Relaxed surfaces of CoGa4 (R-3m)

Miller indices refer to the conventional cell with roughly a = 4.0 Å, c = 18.9 Å. A slab's termination, or an adsorbate's site, needn't be the most stable one. Unless it was free, the lattice is the bulk crystal's, which may come from another functional.

A (11-23) slab (6 Co and 24 Ga atoms), relaxed in r2SCAN with the first 12 atoms held:
30
Lattice="6.6291 0 0 1.1569 6.6841 0 0 0 24.8007" pbc="T T F"
Ga 6.573 0.01 10.318
Ga 2.058 4.233 10.746
Ga 3.21 1.739 11.237
Co 4.315 3.843 11.466
Ga 5.421 5.946 11.696
Ga 6.573 3.452 12.186
Ga 0.901 0.991 12.614
Ga 3.21 5.181 13.105
Co 3.158 0.601 13.334
Ga 4.264 2.704 13.564
Ga 5.416 0.21 14.054
Ga 0.901 4.434 14.483
Ga 6.339 1.179 7.574
Ga 6.499 5.605 7.827
Co 5.663 3.439 7.87
Ga 3.595 2.436 8.003
Ga 1.253 3.322 8.412
Ga 2.009 0.574 8.916
Ga 4.493 4.916 9.348
Co 4.304 0.447 9.479
Ga 5.547 2.459 9.989
Ga 1.927 1.985 14.812
Co 3.17 3.997 15.321
Ga 4.137 6.212 15.453
Ga 5.465 3.869 15.885
Ga 6.221 1.122 16.388
Ga 3.878 2.007 16.797
Co 1.811 1.004 16.931
Ga 2.131 5.522 16.974
Ga 1.134 3.264 17.227

A (11-26) slab (7 Co and 28 Ga atoms), relaxed in r2SCAN with the first 15 atoms held:
35
Lattice="6.7835 0 0 2.2612 7.3601 0 0 0 26.5236" pbc="T T F"
Ga 5.653 2.099 11.224
Ga 6.784 5.736 11.196
Co 4.522 6.384 11.604
Ga 1.131 3.309 11.984
Ga 2.261 7.032 12.011
Ga 2.261 1.057 12.882
Ga 3.392 4.694 12.854
Co 7.914 5.342 13.262
Ga 4.522 2.267 13.642
Ga 5.653 5.99 13.669
Ga 5.653 0.015 14.54
Ga 6.784 3.652 14.512
Co 4.522 4.3 14.92
Ga 1.131 1.225 15.3
Ga 2.261 4.948 15.327
Ga 6.058 6.757 8.004
Co 2.406 1.157 8.416
Ga 4.517 2.296 8.484
Ga 6.936 1.687 8.557
Ga 7.995 5.405 8.779
Ga 2.164 3.254 9.415
Ga 3.4 6.816 9.522
Co 5.604 0.131 9.891
Ga 4.495 4.341 10.352
Ga 3.369 0.775 10.498
Ga 3.415 2.549 16.026
Ga 4.549 6.343 16.171
Co 1.179 3.193 16.633
Ga 5.645 3.869 17.002
Ga 4.619 0.07 17.108
Ga 7.833 5.279 17.745
Ga 2.266 1.028 18.039
Ga 6.631 1.637 17.967
Co 4.377 2.167 18.107
Ga 2.986 3.927 18.519

A (01-12) slab (10 Co and 40 Ga atoms), relaxed in r2SCAN with the first 24 atoms held:
50
Lattice="6.6291 0 0 0 7.8329 0 0 0 29.9792" pbc="T T F"
Ga 2.053 0 11.819
Ga 5.416 1.958 11.837
Ga 2.053 3.916 11.819
Ga 5.416 5.875 11.837
Ga 6.373 0 13.387
Ga 3.107 1.958 13.404
Ga 6.373 3.916 13.387
Ga 3.107 5.875 13.404
Co 2.001 0 14.206
Co 2.001 3.916 14.206
Ga 4.259 0 15.025
Ga 0.896 1.958 15.007
Ga 4.259 3.916 15.025
Ga 0.896 5.875 15.007
Ga 1.95 0 16.592
Ga 5.216 1.958 16.575
Ga 1.95 3.916 16.592
Ga 5.216 5.875 16.575
Co 0.845 1.958 17.394
Co 0.845 5.875 17.394
Ga 6.368 0 18.196
Ga 3.102 1.958 18.213
Ga 6.368 3.916 18.196
Ga 3.102 5.875 18.213
Ga 5.543 5.733 7.456
Co 4.305 3.885 8.041
Ga 0.176 7.729 8.279
Ga 4.91 1.647 8.392
Ga 2.412 2.418 8.439
Ga 3.059 5.853 8.511
Ga 0.008 3.783 8.797
Co 2.15 0.03 9.438
Ga 0.835 5.886 10.209
Ga 4.431 7.77 10.234
Ga 4.226 3.955 10.33
Ga 0.842 1.884 10.389
Co 3.232 1.92 10.923
Co 3.154 5.921 10.979
Ga 4.12 0.013 19.614
Ga 0.737 1.924 19.728
Ga 4.127 3.934 19.831
Ga 0.82 5.903 19.761
Co 6.358 3.932 20.585
Co 6.296 7.807 20.681
Ga 1.952 0.046 21.242
Ga 1.945 3.848 21.225
Ga 5.601 2.058 21.645
Ga 5.6 5.709 21.72
Ga 4.33 7.735 22.331
Ga 3.122 2.132 22.601
